Relaxed structures from a DFT study of an O vacancy in a stack of amorphous ZrO2 between TiN(001) electrodes

They can include metastable forms and reference structures, such as a clean host or a free molecule. Learned potentials proposed many of the starting structures, and made any amorphous part.

A periodic cell (N65O103Ti65Zr52, net moment 0.9 μB), relaxed in r2SCAN:
285
Lattice="10.79 0 0 0 10.79 0 -0.0182 1.309 27.4217" pbc="T T T"
N 3.243 1.67 0.028
Ti 9.534 2.928 0.028
Ti 2.769 3.747 0.047
Ti 6.941 4.618 0.026
Ti 4.466 6.236 0.038
Ti 3.655 10.418 0.039
N 5.726 0.01 0.087
Ti 7.761 0.37 0.078
Ti 1.247 1.259 0.072
Ti 5.239 2.041 0.07
N 0.753 3.328 0.053
Ti 0.365 5.386 0.065
N 2.396 5.812 0.085
N 6.554 6.637 0.063
Ti 8.607 7.039 0.061
Ti 2.01 7.909 0.104
Ti 6.106 8.699 0.101
Ti 10.351 9.556 0.078
N 1.583 9.978 0.121
N 7.803 0.415 2.132
Ti 9.885 0.838 2.07
N 1.165 1.256 2.149
N 5.303 2.085 2.136
Ti 7.378 2.485 2.07
N 9.458 2.908 2.099
N 2.817 3.74 2.131
Ti 4.893 4.168 2.096
N 6.966 4.565 2.092
Ti 9.03 4.974 2.07
N 0.325 5.399 2.134
N 4.477 6.23 2.133
N 8.632 7.054 2.125
Ti 10.723 7.483 2.123
Ti 4.055 8.307 2.135
Ti 8.213 9.135 2.096
N 10.293 9.55 2.147
Ti 3.237 1.664 2.155
Ti 0.741 3.328 2.157
Ti 2.408 5.811 2.17
Ti 6.551 6.628 2.157
N 1.991 7.893 2.166
N 6.139 8.718 2.153
Ti 1.571 9.97 2.191
N 3.652 10.387 2.154
Ti 5.73 10.807 2.166
Ti 7.814 0.413 4.238
N 9.871 0.834 4.246
Ti 5.307 2.085 4.249
N 7.38 2.49 4.206
Ti 9.45 2.907 4.222
N 4.891 4.152 4.236
Ti 6.97 4.565 4.212
N 9.039 4.985 4.226
Ti 0.311 5.402 4.246
Ti 4.48 6.226 4.249
N 6.554 6.643 4.24
Ti 8.643 7.061 4.241
N 8.221 9.131 4.25
Ti 1.145 1.254 4.262
N 3.231 1.664 4.278
N 0.737 3.328 4.259
Ti 2.822 3.736 4.258
N 2.404 5.818 4.256
N 10.706 7.48 4.263
Ti 1.994 7.891 4.254
N 4.068 8.305 4.261
Ti 6.143 8.719 4.25
Ti 10.282 9.55 4.254
N 1.575 9.965 4.277
Ti 3.651 10.381 4.284
N 5.727 10.79 4.263
N 7.796 0.41 6.348
Ti 7.371 2.484 6.329
N 9.446 2.914 6.327
N 6.96 4.566 6.313
N 0.325 5.409 6.341
Ti 2.391 5.819 6.35
Ti 6.57 6.655 6.323
Ti 9.869 0.834 6.433
N 1.148 1.253 6.353
Ti 3.221 1.647 6.417
N 5.298 2.068 6.364
Ti 0.736 3.345 6.368
N 2.807 3.742 6.359
Ti 4.881 4.147 6.389
Ti 9.028 4.99 6.377
N 4.482 6.229 6.36
N 8.639 7.063 6.352
Ti 10.72 7.486 6.399
N 2 7.894 6.394
Ti 4.081 8.299 6.385
N 6.148 8.716 6.383
Ti 8.218 9.116 6.388
N 10.295 9.55 6.404
Ti 1.578 9.967 6.373
N 3.654 10.367 6.381
Ti 5.727 10.788 6.361
Ti 1.069 1.262 8.398
Ti 5.381 2.043 8.425
N 7.357 2.484 8.435
Ti 9.364 2.965 8.387
Ti 2.796 3.789 8.398
Ti 6.938 4.585 8.373
Ti 0.308 5.441 8.384
N 2.413 5.807 8.442
Ti 4.471 6.275 8.442
N 6.572 6.65 8.42
Ti 8.626 7.063 8.407
Ti 3.668 10.28 8.434
Ti 7.756 11.168 8.413
N 9.819 0.838 8.51
N 3.188 1.621 8.53
N 0.724 3.392 8.532
N 4.864 4.143 8.53
N 9.006 5.013 8.514
Ti 2.06 7.897 8.509
N 4.112 8.286 8.538
Ti 6.165 8.681 8.464
Ti 10.339 9.511 8.478
N 1.572 9.981 8.501
N 5.726 10.777 8.523
N 10.78 7.477 8.622
N 8.234 9.098 8.562
O 6.844 4.581 10.409
O 0.942 1.547 10.538
O 5.118 2.034 10.514
O 9.51 3.116 10.533
O 4.465 6.199 10.541
O 8.999 6.996 10.524
Zr 9.678 1.032 10.648
O 2.86 3.533 10.629
O 2.23 7.88 10.567
O 7.759 10.972 10.605
Zr 2.949 1.331 10.664
Zr 4.881 4.235 10.74
O 6.199 8.754 10.67
O 3.887 10.261 10.674
Zr 0.818 3.789 10.903
Zr 8.665 4.987 10.916
O 10.069 9.702 10.881
Zr 0.488 7.118 11.086
Zr 8.166 8.681 11.301
Zr 5.852 11.035 11.294
Zr 4.279 8.027 11.404
O 1.248 5.517 12.097
O 3.67 1.404 12.588
O 1.532 10.669 12.619
O 10.315 7.926 12.726
O 9.645 1.086 12.755
O 0.199 3.362 12.796
O 5.434 4.103 12.774
O 8.277 4.327 12.794
O 7.811 6.958 12.855
O 5.298 9.815 12.875
O 6.441 1.314 13.015
Zr 10.531 10.049 13.029
O 5.131 6.885 13.077
O 3.112 8.38 13.085
O 8.226 9.571 13.129
Zr 3.271 10.349 13.532
Zr 4.877 2.445 13.81
Zr 6.584 5.597 13.793
Zr 9.149 2.818 13.879
Zr 1.312 4.554 14.099
O 3.043 3.514 14.318
Zr 8.975 7.733 14.448
Zr 6.725 10.49 14.557
O 1.95 6.455 14.663
Zr 3.831 7.296 14.732
O 10.458 9.35 14.915
O 4.576 11.363 14.85
O 8.107 1.327 15.053
O 10.537 3.562 15.202
O 7.857 3.886 15.224
O 4.828 5.591 15.294
O 10.098 6.254 15.347
O 2.456 9.988 15.4
O 7.436 6.516 15.458
O 5.157 8.798 15.51
O 7.836 9.024 15.591
O 5.366 2.868 15.78
Zr 3.849 4.116 16.329
O 1.79 4.575 16.287
O 0.374 1.071 16.511
Zr 0.673 9.951 16.616
O 6.349 11.045 16.593
Zr 7.271 2.294 16.655
Zr 8.76 5.149 16.676
Zr 1.137 6.532 16.696
O 3.059 7.45 16.748
Zr 4.131 10.403 16.655
Zr 6.684 8.089 17.039
Zr 0.569 2.962 17.065
O 10.722 8.029 17.294
O 2.644 2.562 17.455
O 9.183 3.04 17.476
O 7.033 4.348 17.624
O 10.586 5.219 17.815
O 8.219 6.833 17.888
O 2.371 9.796 17.982
O 4.516 0.962 18.129
O 5.093 9.215 18.07
O 4.462 4.244 18.243
O 5.396 6.792 18.167
O 7.665 9.263 18.458
O 7.583 1.507 18.609
O 10.566 10.039 18.601
O 1.913 6.445 18.74
Zr 3.646 7.741 18.768
Zr 9.379 8.285 18.919
Zr 6.224 10.832 18.991
O 0.373 3.004 19.089
Zr 3.712 2.568 19.167
Zr 6.198 5.223 19.193
Zr 9.169 2.544 19.614
Zr 0.69 5.161 19.79
Zr 1.437 10.283 19.762
O 7.763 3.986 20.193
O 5.248 1.587 20.321
O 9.921 6.558 20.306
O 2.549 1.143 20.389
O 2.358 3.782 20.41
O 3.438 9.342 20.382
O 3.935 6.684 20.551
O 10.701 11.708 20.636
O 5.143 4.099 20.655
O 7.103 6.508 20.674
O 6.051 9.95 20.806
O 1.103 8.73 20.929
O 9.085 9.064 20.887
O 10.192 3.912 21.106
O 8.082 1.599 21.26
Zr 8.6 5.288 21.65
O 1.538 6.103 21.555
Zr 1.16 2.367 21.708
Zr 3.511 4.942 21.688
Zr 4.198 11.142 21.73
Zr 6.377 2.747 21.765
Zr 6.888 8.347 21.841
Zr 3.058 8.023 22.02
Zr 9.32 10.893 22.009
Zr 10.477 7.745 22.091
O 5.225 7.942 22.604
O 2.781 1.634 22.786
O 5.496 1.379 22.874
O 8.325 7.102 22.871
O 1.864 3.929 23.023
O 7.531 4.024 22.973
O 10.45 1.702 23.077
O 10.411 9.597 23.13
O 3.488 9.763 23.085
O 7.743 10.021 23.081
O 4.573 4.072 23.197
O 10.219 5.715 23.152
O 3.388 6.302 23.285
O 1.363 7.806 23.414
Zr 1.419 5.747 23.906
Zr 3.258 2.754 24.524
Zr 9.005 6.378 24.814
Zr 4.715 5.692 24.894
Zr 0.192 8.871 24.974
Zr 10.21 2.128 25.086
Zr 7.23 3.602 25.139
Zr 4.016 9.689 25.106
Zr 7.932 10.322 25.095
O 7.972 1.665 25.166
O 6.902 5.731 25.195
O 9.318 4.136 25.274
O 2.823 4.901 25.343
O 1.324 2.569 25.379
O 5.192 3.481 25.44
O 0.244 6.692 25.432
O 4.419 7.603 25.428
O 8.796 8.402 25.36
O 6.032 9.998 25.442
O 10.138 10.841 25.415
O 3.683 11.735 25.399
O 2.05 9.316 25.525
N 9.895 2.145 27.339
N 7.35 3.772 27.32
N 4.853 5.493 27.309
N 9.008 6.281 27.289
N 10.718 8.792 27.379
N 4.04 9.635 27.399
N 8.174 10.424 27.382

A periodic cell (N65O103Ti65Zr52, net moment 0.6 μB), relaxed in HSE06:
285
Lattice="10.79 0 0 0 10.79 0 -0.0182 1.309 27.4217" pbc="T T T"
N 8.208 9.144 -0.002
N 5.754 0.049 0.109
Ti 7.782 0.445 0.12
Ti 1.293 1.264 0.102
N 3.275 1.704 0.052
Ti 5.245 2.031 0.066
Ti 9.569 3.006 0.051
N 0.792 3.346 0.091
Ti 2.759 3.789 0.062
Ti 7.021 4.607 0.055
Ti 0.352 5.421 0.078
N 2.434 5.828 0.129
Ti 4.522 6.306 0.094
N 6.585 6.663 0.109
Ti 8.628 7.006 0.086
Ti 2.062 7.928 0.114
Ti 6.097 8.763 0.136
Ti 10.408 9.538 0.11
Ti 3.684 10.428 0.088
N 1.602 9.996 0.15
Ti 9.913 0.831 2.079
N 5.346 2.109 2.129
Ti 7.406 2.493 2.088
N 9.495 2.927 2.113
N 2.85 3.765 2.134
Ti 4.922 4.214 2.106
N 7.003 4.592 2.115
Ti 9.055 5.001 2.065
N 8.667 7.081 2.134
Ti 10.766 7.536 2.142
Ti 4.072 8.308 2.123
Ti 8.273 9.176 2.131
N 7.841 0.443 2.153
N 1.197 1.281 2.167
Ti 3.272 1.726 2.179
Ti 0.792 3.335 2.191
N 0.36 5.419 2.151
Ti 2.455 5.808 2.198
N 4.514 6.265 2.161
Ti 6.578 6.669 2.192
N 2.017 7.916 2.184
N 6.172 8.754 2.172
N 10.329 9.573 2.154
Ti 1.563 10.006 2.228
N 3.681 10.414 2.172
Ti 5.792 10.831 2.197
Ti 7.868 0.47 4.211
N 7.419 2.513 4.209
N 4.932 4.183 4.232
Ti 7.044 4.568 4.221
N 9.076 5.014 4.238
N 6.595 6.671 4.241
Ti 8.654 7.052 4.249
Ti 10.346 9.558 4.238
N 9.914 0.853 4.266
Ti 1.17 1.287 4.271
N 3.274 1.701 4.277
Ti 5.361 2.091 4.274
Ti 9.484 2.955 4.251
N 0.783 3.359 4.268
Ti 2.856 3.789 4.271
Ti 0.311 5.426 4.265
N 2.444 5.852 4.257
Ti 4.552 6.302 4.259
N 10.74 7.502 4.278
Ti 2.078 7.916 4.27
N 4.111 8.332 4.271
Ti 6.134 8.772 4.26
N 8.261 9.159 4.256
N 1.613 9.991 4.286
Ti 3.683 10.373 4.279
N 5.774 10.826 4.271
Ti 7.411 2.517 6.318
N 9.502 2.938 6.348
N 2.849 3.781 6.347
N 7.013 4.591 6.307
N 0.371 5.436 6.329
Ti 2.421 5.839 6.331
Ti 6.633 6.684 6.293
Ti 1.598 10.007 6.35
Ti 5.789 10.834 6.342
N 7.849 0.441 6.364
N 1.195 1.278 6.353
Ti 3.277 1.698 6.39
N 5.353 2.101 6.358
Ti 0.814 3.363 6.364
Ti 4.905 4.166 6.376
Ti 9.089 5.041 6.378
N 4.531 6.269 6.353
N 8.681 7.084 6.36
Ti 10.741 7.533 6.416
N 2.037 7.926 6.39
Ti 4.122 8.35 6.422
N 6.193 8.754 6.377
Ti 8.278 9.133 6.358
N 10.341 9.577 6.404
N 3.696 10.406 6.36
Ti 9.928 0.824 6.467
Ti 7.856 0.427 8.432
Ti 1.094 1.278 8.396
N 3.264 1.686 8.431
Ti 5.473 2.069 8.387
N 7.411 2.493 8.436
Ti 9.394 2.961 8.4
Ti 2.864 3.897 8.363
Ti 7.033 4.575 8.364
Ti 0.301 5.467 8.37
N 2.477 5.847 8.416
Ti 4.553 6.369 8.418
N 6.618 6.687 8.392
Ti 8.591 7.06 8.412
Ti 3.708 10.285 8.399
N 0.797 3.418 8.53
N 4.928 4.192 8.497
N 9.059 5.025 8.51
Ti 2.146 7.928 8.483
Ti 6.181 8.748 8.455
N 8.276 9.118 8.479
Ti 10.399 9.498 8.513
N 1.614 10.013 8.476
N 5.798 10.822 8.507
N 9.879 0.836 8.595
N 0.023 7.477 8.636
N 4.165 8.333 8.58
O 9.578 3.044 10.435
O 6.927 4.558 10.385
Zr 3.106 1.48 10.514
O 5.173 2.083 10.547
O 2.924 3.619 10.529
O 4.573 6.306 10.504
O 8.847 6.943 10.493
O 1.063 1.548 10.606
O 2.247 7.951 10.559
O 6.247 8.823 10.607
O 3.942 10.366 10.621
Zr 4.939 4.359 10.695
O 10.128 9.525 10.679
O 7.868 10.949 10.652
Zr 9.894 0.833 10.793
Zr 0.85 3.859 10.8
Zr 8.762 4.916 10.977
Zr 0.458 7.206 11.028
Zr 4.236 8.188 11.343
Zr 5.929 11.019 11.255
Zr 8.248 8.694 11.38
O 1.431 5.553 11.976
O 10.415 4.1 12.541
O 3.291 1.476 12.571
O 10.095 7.568 12.643
O 9.398 1.474 12.689
O 5.277 4.234 12.744
O 5.469 9.782 12.803
O 7.928 4.639 12.864
O 7.493 7.33 12.896
O 4.796 7.067 13.029
O 2.988 8.75 13.008
O 6.242 1.344 13.071
O 8.413 9.732 13.227
O 0.778 10.965 13.299
Zr 2.634 10.592 13.606
Zr 4.665 2.495 13.706
Zr 6.32 5.875 13.694
Zr 8.995 3.14 13.768
Zr 1.161 4.767 13.968
O 2.96 3.753 14.226
Zr 9.824 10.903 14.263
Zr 8.997 7.691 14.361
Zr 6.478 10.408 14.481
O 1.867 6.506 14.671
Zr 3.604 7.631 14.701
O 4.131 11.485 14.803
O 10.736 3.22 14.876
O 8.204 1.263 15.023
O 10.366 9.082 15.069
O 4.824 5.951 15.244
O 10.137 6.02 15.277
O 8.065 3.786 15.437
O 7.497 6.474 15.384
O 5.067 8.955 15.488
O 7.673 9.034 15.524
O 2.384 9.686 15.484
O 5.313 3.088 15.563
Zr 3.855 4.421 16.083
O 10.742 11.452 16.099
O 1.727 4.429 16.31
O 6.122 11.27 16.41
Zr 7.262 2.277 16.651
Zr 8.684 5.27 16.725
O 2.99 7.261 16.746
Zr 0.628 9.681 16.745
Zr 3.959 10.625 16.657
Zr 0.525 2.608 16.806
Zr 1.062 6.345 16.754
Zr 6.57 8.167 17.019
O 2.3 1.546 17.129
O 10.603 7.862 17.373
O 9.375 2.638 17.602
O 7.08 4.271 17.677
O 10.405 5.214 17.874
O 8.018 6.831 17.948
O 4.03 3.961 18.005
O 5.023 9.27 18.005
O 5.32 6.762 18.136
O 2.312 9.548 18.084
O 4.391 0.92 18.273
O 7.588 9.293 18.42
O 7.389 1.542 18.603
O 10.544 9.938 18.636
O 1.062 3.158 18.689
O 1.875 6.39 18.735
Zr 3.577 7.746 18.726
Zr 3.111 2.44 18.883
Zr 9.268 8.237 18.995
Zr 6.089 10.852 19.066
Zr 6.353 5.37 19.223
Zr 9.057 2.438 19.691
Zr 0.76 5.084 19.779
Zr 1.421 10.189 19.836
O 7.818 4.025 20.221
O 9.937 6.521 20.342
O 5.019 1.734 20.406
O 2.36 1.096 20.478
O 3.876 6.789 20.518
O 3.426 9.436 20.457
O 10.547 1.023 20.565
O 2.394 3.699 20.562
O 5.267 4.4 20.597
O 7.225 6.608 20.629
O 6.054 9.999 20.835
O 10.278 3.782 20.917
O 9.054 9.072 20.902
O 1.131 8.67 20.974
O 7.984 1.573 21.236
Zr 3.561 4.96 21.633
Zr 8.656 5.298 21.646
O 1.596 5.989 21.565
Zr 1.152 2.355 21.832
Zr 6.182 2.818 21.77
Zr 4.135 11.213 21.766
Zr 6.925 8.404 21.89
Zr 3.115 8.043 22.048
Zr 9.291 10.93 22.04
Zr 10.462 7.742 22.16
O 5.268 7.918 22.561
O 5.502 1.338 22.884
O 2.72 1.561 22.889
O 8.315 7.068 22.873
O 4.547 3.799 22.985
O 7.519 4.028 22.98
O 10.39 1.703 23.107
O 1.815 3.869 23.134
O 10.245 5.669 23.128
O 3.565 9.742 23.14
O 10.47 9.653 23.089
O 7.779 10.025 23.136
O 3.476 6.232 23.294
O 1.427 7.782 23.395
Zr 1.469 5.745 23.893
Zr 3.271 2.764 24.531
Zr 9.101 6.458 24.767
Zr 0.182 8.859 24.928
Zr 4.753 5.788 25.043
Zr 7.278 3.665 25.088
Zr 4.009 9.75 25.141
O 7.984 1.705 25.225
Zr 10.222 2.135 25.155
O 6.909 5.756 25.224
Zr 7.95 10.362 25.169
O 9.337 4.133 25.313
O 1.335 2.558 25.441
O 5.231 3.539 25.414
O 2.86 4.918 25.366
O 8.817 8.45 25.411
O 0.32 6.685 25.456
O 4.461 7.665 25.472
O 6.055 10.032 25.496
O 10.146 10.86 25.451
O 3.699 11.773 25.453
O 2.073 9.299 25.551
N 7.369 3.807 27.341
N 4.872 5.534 27.333
N 9.048 6.312 27.294
N 9.928 2.162 27.368
N 10.745 8.811 27.411
N 4.066 9.665 27.418

A periodic cell (N65O103Ti65Zr52), relaxed in HSE06:
285
Lattice="10.79 0 0 0 10.79 0 -0.0182 1.309 27.4217" pbc="T T T"
N 4.099 8.348 0.002
N 8.226 9.141 -0.001
N 5.768 0.044 0.117
Ti 7.808 0.433 0.122
Ti 1.302 1.271 0.108
N 3.291 1.7 0.06
Ti 5.264 2.042 0.068
Ti 9.579 2.99 0.051
N 0.805 3.345 0.088
Ti 2.783 3.788 0.051
Ti 7.024 4.606 0.053
Ti 0.374 5.405 0.079
N 2.449 5.82 0.133
Ti 4.538 6.281 0.091
N 6.599 6.655 0.104
Ti 8.642 7.021 0.092
Ti 2.073 7.928 0.117
Ti 6.111 8.752 0.134
Ti 10.427 9.549 0.094
Ti 3.7 10.428 0.065
N 1.618 9.99 0.153
Ti 9.931 0.838 2.077
N 5.359 2.105 2.134
Ti 7.414 2.488 2.104
N 9.507 2.924 2.114
N 2.866 3.76 2.13
Ti 4.933 4.2 2.113
N 7.015 4.585 2.11
Ti 9.075 4.988 2.075
N 0.374 5.418 2.145
N 8.679 7.076 2.126
Ti 4.097 8.312 2.133
Ti 8.267 9.177 2.125
N 7.85 0.442 2.154
N 1.215 1.279 2.165
Ti 3.295 1.713 2.183
Ti 0.814 3.33 2.2
Ti 2.464 5.809 2.2
N 4.526 6.258 2.159
Ti 6.596 6.659 2.19
Ti 10.773 7.525 2.158
N 2.035 7.912 2.179
N 6.185 8.748 2.171
N 10.345 9.573 2.15
Ti 1.6 10.014 2.225
N 3.697 10.41 2.169
Ti 5.789 10.829 2.194
Ti 7.887 0.469 4.211
N 7.433 2.513 4.216
Ti 9.493 2.943 4.247
N 4.946 4.178 4.236
Ti 7.04 4.567 4.221
N 9.09 5.011 4.24
Ti 0.341 5.415 4.248
N 6.608 6.666 4.245
Ti 8.669 7.049 4.211
N 8.275 9.154 4.248
N 9.928 0.852 4.26
Ti 1.181 1.28 4.254
N 3.287 1.694 4.277
Ti 5.379 2.086 4.275
N 0.792 3.356 4.271
Ti 2.877 3.787 4.283
N 2.453 5.842 4.255
Ti 4.546 6.294 4.26
N 10.75 7.494 4.259
Ti 2.079 7.906 4.252
N 4.121 8.328 4.271
Ti 6.167 8.768 4.261
Ti 10.348 9.567 4.271
N 1.625 9.983 4.282
Ti 3.695 10.362 4.308
N 5.786 10.817 4.268
Ti 7.428 2.529 6.312
Ti 0.816 3.357 6.349
N 7.023 4.584 6.321
Ti 2.436 5.845 6.322
Ti 6.642 6.669 6.301
Ti 10.727 7.518 6.337
Ti 8.269 9.119 6.345
N 7.863 0.438 6.37
N 1.208 1.274 6.351
Ti 3.273 1.684 6.393
N 5.367 2.098 6.367
N 9.512 2.938 6.359
N 2.866 3.777 6.358
Ti 4.937 4.161 6.367
Ti 9.094 5.038 6.377
N 0.376 5.424 6.358
N 4.54 6.26 6.361
N 8.686 7.079 6.356
N 2.05 7.918 6.399
Ti 4.152 8.342 6.402
N 6.197 8.747 6.376
N 10.349 9.573 6.385
Ti 1.631 9.988 6.351
N 3.71 10.397 6.367
Ti 5.793 10.833 6.353
Ti 9.949 0.842 6.455
Ti 7.883 0.439 8.44
Ti 1.099 1.288 8.397
N 3.279 1.65 8.433
Ti 5.483 2.055 8.401
N 7.43 2.493 8.426
Ti 9.426 2.946 8.428
Ti 2.875 3.884 8.368
Ti 7.03 4.578 8.395
Ti 0.348 5.497 8.415
Ti 4.54 6.363 8.428
N 6.626 6.683 8.375
Ti 8.631 7.076 8.45
Ti 10.389 9.499 8.437
Ti 3.709 10.264 8.389
N 0.818 3.395 8.484
N 4.94 4.188 8.502
N 9.079 5.032 8.525
N 2.458 5.844 8.451
N 10.769 7.495 8.465
Ti 2.085 7.877 8.533
N 4.161 8.321 8.541
Ti 6.231 8.753 8.454
N 8.287 9.12 8.465
N 1.62 10.006 8.482
N 5.815 10.812 8.504
N 9.9 0.838 8.601
O 2.985 3.566 10.397
O 6.944 4.52 10.386
Zr 3.122 1.455 10.542
O 5.191 2.064 10.541
O 9.585 3.018 10.452
O 4.616 6.318 10.51
O 8.636 6.965 10.475
O 1.075 1.608 10.578
O 2.303 8.007 10.55
O 6.263 8.827 10.613
O 3.991 10.363 10.59
O 10.188 9.542 10.651
O 7.91 10.951 10.663
Zr 4.957 4.362 10.754
Zr 9.923 0.878 10.872
Zr 0.901 3.825 10.889
Zr 8.826 4.994 10.952
Zr 5.953 11.02 11.272
Zr 4.283 8.226 11.352
Zr 8.257 8.684 11.449
Zr 0.857 8.593 11.819
O 1.93 4.88 12.258
O 10.333 4.309 12.51
O 3.234 1.523 12.604
O 10.039 7.796 12.679
O 9.539 1.568 12.751
O 5.242 4.222 12.788
O 7.867 4.759 12.829
O 5.383 9.756 12.786
O 4.738 7.138 13.042
O 7.483 7.43 13.003
O 2.677 8.751 12.995
O 6.197 1.32 13.066
O 8.322 9.875 13.251
Zr 8.903 3.264 13.746
Zr 6.309 5.923 13.741
Zr 2.437 10.745 13.707
Zr 4.629 2.501 13.81
Zr 1.198 4.679 14.021
O 0.935 0.837 14.44
Zr 9.75 11.044 14.374
O 3.001 3.625 14.472
Zr 8.962 7.794 14.482
Zr 6.429 10.419 14.465
O 1.789 6.509 14.645
Zr 3.546 7.638 14.71
O 4.152 11.418 14.812
O 10.559 3.312 14.926
O 8.091 1.398 14.971
O 10.43 9.213 15.03
O 4.798 5.943 15.183
O 7.899 3.91 15.365
O 10.018 6.145 15.38
O 7.412 6.572 15.475
O 5.097 8.899 15.498
O 2.449 9.528 15.519
O 7.721 9.122 15.57
O 5.297 3.085 15.661
Zr 3.789 4.51 16.164
O 1.64 4.439 16.346
O 6.108 11.248 16.443
O 10.233 11.454 16.448
Zr 7.143 2.356 16.621
O 3.062 7.006 16.727
Zr 0.644 9.861 16.75
Zr 3.994 10.503 16.666
Zr 0.349 2.522 16.766
Zr 8.659 5.231 16.784
Zr 0.998 6.39 16.76
Zr 6.623 8.142 17.025
O 1.956 1.197 17.274
O 10.637 8.003 17.315
O 9.235 2.976 17.53
O 6.955 4.312 17.684
O 3.873 3.864 18.03
O 10.39 5.36 17.951
O 8.046 6.824 17.991
O 5.063 9.236 18.027
O 5.341 6.721 18.118
O 2.378 9.384 18.085
O 4.295 0.91 18.246
O 7.649 9.297 18.412
O 7.423 1.556 18.574
O 0.895 3.108 18.648
Zr 3.596 7.655 18.692
O 10.634 9.93 18.728
Zr 2.909 2.359 18.83
O 1.849 6.435 18.756
Zr 9.312 8.278 18.978
Zr 6.077 10.888 19.05
Zr 6.339 5.374 19.276
Zr 9.046 2.476 19.675
Zr 0.718 5.117 19.771
Zr 1.546 10.124 19.81
O 7.822 4.052 20.219
O 5.118 1.62 20.411
O 9.941 6.542 20.385
O 2.351 1.087 20.496
O 2.33 3.682 20.511
O 3.904 6.751 20.513
O 3.497 9.453 20.501
O 10.502 1.108 20.571
O 5.24 4.334 20.597
O 7.215 6.599 20.682
O 6.143 9.96 20.791
O 10.264 3.821 20.943
O 9.087 9.082 20.912
O 1.194 8.67 21.018
O 7.984 1.613 21.24
Zr 3.526 4.923 21.617
O 1.607 5.998 21.57
Zr 8.668 5.313 21.663
Zr 1.118 2.364 21.827
Zr 6.198 2.795 21.767
Zr 4.133 11.212 21.789
Zr 6.938 8.409 21.888
Zr 9.299 10.935 22.006
Zr 3.14 8.031 22.05
Zr 10.483 7.762 22.172
O 5.28 7.927 22.58
O 5.478 1.367 22.925
O 2.717 1.568 22.882
O 8.341 7.082 22.893
O 4.541 3.834 23.012
O 7.521 4.019 22.987
O 10.394 1.708 23.12
O 1.833 3.879 23.113
O 10.262 5.677 23.146
O 10.472 9.671 23.097
O 7.784 10.052 23.135
O 3.573 9.739 23.157
O 3.486 6.226 23.278
O 1.447 7.787 23.414
Zr 1.478 5.752 23.892
Zr 3.287 2.755 24.515
Zr 9.117 6.465 24.778
Zr 0.198 8.865 24.932
Zr 4.762 5.768 24.988
Zr 7.29 3.661 25.079
Zr 4.03 9.727 25.142
O 7.997 1.705 25.239
Zr 10.239 2.142 25.154
O 6.919 5.749 25.229
Zr 7.966 10.363 25.152
O 9.349 4.133 25.318
O 1.353 2.562 25.435
O 5.246 3.539 25.419
O 2.878 4.918 25.363
O 8.833 8.458 25.417
O 0.334 6.688 25.466
O 4.472 7.639 25.473
O 6.073 10.023 25.498
O 10.162 10.865 25.462
O 3.712 11.761 25.458
O 2.092 9.293 25.562
N 7.386 3.804 27.345
N 4.888 5.523 27.338
N 9.059 6.313 27.305
N 9.943 2.156 27.371
N 10.76 8.815 27.417
